Relaxed structures from a DFT study of the gas-phase reaction Hf(N(CH3)2)3Cp + SiH3NHSiH3 → Hf(N(SiH3)2)(N(CH3)2)2Cp + HN(CH3)2; second reactant: a molecular model of an imide bridge, surface modeled: silicon nitride

They can include metastable forms and fragments. Learned potentials proposed many of the starting structures.

A free molecule (9 C, 23 H, 1 Hf, 3 N and 2 Si atoms, singlet), relaxed in ωB97X-D3(BJ):
38
pbc="F F F"
Hf -0.26 -0.222 -0.111
C -0.109 -1.534 2.866
H 0.749 -2.2 3.085
H -0.383 -1.033 3.815
H -0.957 -2.164 2.567
N 0.213 -0.572 1.837
C 1.312 0.294 2.244
H 2.242 -0.279 2.424
H 1.542 1.045 1.468
H 1.07 0.853 3.169
C -1.529 2.291 -1.387
H -1.028 3.234 -1.679
H -1.449 1.609 -2.248
H -2.603 2.518 -1.231
N -0.924 1.714 -0.201
C -0.978 2.637 0.917
H -0.387 3.552 0.717
H -0.584 2.172 1.832
H -2.019 2.955 1.129
C -0.673 -2.277 -1.518
H 0.168 -2.713 -2.058
C -1.097 -2.62 -0.214
H -0.627 -3.359 0.435
C -2.216 -1.808 0.112
H -2.768 -1.818 1.052
C -2.492 -0.973 -1
H -3.284 -0.227 -1.06
C -1.532 -1.255 -2.004
H -1.458 -0.774 -2.981
Si 2.061 1.533 -1.613
H 3.417 1.461 -2.235
H 2.133 2.54 -0.514
H 1.132 2.065 -2.646
N 1.595 -0.017 -1.058
Si 2.681 -1.332 -1.002
H 2.849 -2.01 -2.322
H 4.037 -0.928 -0.534
H 2.157 -2.357 -0.053

The products' complex (11 C, 30 H, 1 Hf, 4 N and 2 Si atoms, singlet), relaxed in ωB97X-D3(BJ):
48
pbc="F F F"
Hf -0.221 -0.054 0.369
C 2.596 -0.378 -0.392
H 3.231 -1.235 -0.091
H 1.952 -0.747 -1.207
H 3.272 0.39 -0.823
N 1.809 0.135 0.711
C 2.663 0.546 1.798
H 2.082 0.943 2.641
H 3.381 1.335 1.486
H 3.272 -0.298 2.184
C 0.766 1.581 -2.562
H 0.119 0.822 -3.018
H 0.78 2.477 -3.207
H 1.787 1.186 -2.501
N 0.28 1.901 -1.209
C 1.105 2.961 -0.614
H 1.234 3.816 -1.302
H 0.646 3.323 0.313
H 2.091 2.547 -0.366
C -1.401 -2.899 0.719
H -1.697 -3.115 1.767
H -1.29 -3.877 0.213
H -2.235 -2.369 0.234
N -0.179 -2.118 0.658
C 0.898 -2.858 1.287
H 1.094 -3.814 0.761
H 0.658 -3.117 2.341
H 1.826 -2.275 1.294
C -0.477 1.742 2.169
H 0.333 2.454 2.321
C -0.597 0.482 2.804
H 0.105 0.046 3.514
C -1.783 -0.132 2.335
H -2.152 -1.113 2.628
C -2.391 0.74 1.401
H -3.324 0.556 0.87
C -1.582 1.903 1.299
H -1.795 2.771 0.676
Si -0.767 -1.787 -2.372
H -1.118 -1.55 -3.807
H 0.717 -1.885 -2.34
H -1.319 -3.123 -2.034
N -1.349 -0.48 -1.429
H -0.668 2.25 -1.315
Si -2.742 0.351 -1.929
H -4.006 -0.142 -1.303
H -2.664 1.805 -1.567
H -2.943 0.302 -3.405

The reactants' complex (11 C, 30 H, 1 Hf, 4 N and 2 Si atoms, singlet), relaxed in ωB97X-D3(BJ):
48
pbc="F F F"
Hf 0.573 -0.144 0.652
C 2.951 -1.725 1.675
H 3.5 -1.365 2.569
H 2.064 -2.279 2.03
H 3.605 -2.455 1.158
N 2.557 -0.642 0.798
C 3.686 0.11 0.298
H 3.344 0.911 -0.377
H 4.385 -0.534 -0.273
H 4.272 0.581 1.114
C 0.802 2.471 -1.2
H 0.669 2.992 -0.241
H 1.815 2.72 -1.575
H 0.082 2.906 -1.924
N 0.626 1.04 -1.054
C 0.833 0.368 -2.331
H 1.865 0.51 -2.707
H 0.653 -0.713 -2.243
H 0.14 0.748 -3.107
C -1.446 -2.688 0.697
H -1.158 -3.578 1.293
H -2.07 -3.05 -0.143
H -2.084 -2.053 1.325
N -0.281 -1.971 0.222
C 0.501 -2.831 -0.658
H -0.054 -3.081 -1.585
H 0.76 -3.786 -0.159
H 1.448 -2.351 -0.947
C -0.603 -0.239 2.879
H -0.786 -1.222 3.312
C -1.484 0.475 2.023
H -2.466 0.148 1.681
C -0.862 1.696 1.675
H -1.287 2.459 1.024
C 0.41 1.736 2.301
H 1.145 2.538 2.222
C 0.567 0.541 3.054
H 1.44 0.268 3.646
Si -3.203 -0.386 -1.703
H -3.741 -0.914 -0.418
H -4.357 -0.202 -2.622
H -2.279 -1.409 -2.259
N -2.392 1.119 -1.529
H -1.404 1.063 -1.271
Si -3.03 2.691 -1.779
H -2.494 3.35 -3.003
H -4.507 2.583 -1.904
H -2.706 3.591 -0.635
